Relaxed crystal structures

Sr2HfO4 (Pbca), relaxed in HSE06:
{"group": "Pbca", "cell": {"a": 5.816, "b": 5.761, "c": 12.709}, "sites": [["Hf", "4a", 0, 0, 0], ["Sr", "8c", 0.013, 0.0209, 0.3499], ["O", "8c", 0.2178, 0.2828, 0.018], ["O", "8c", -0.0565, -0.0147, 0.1624]]}
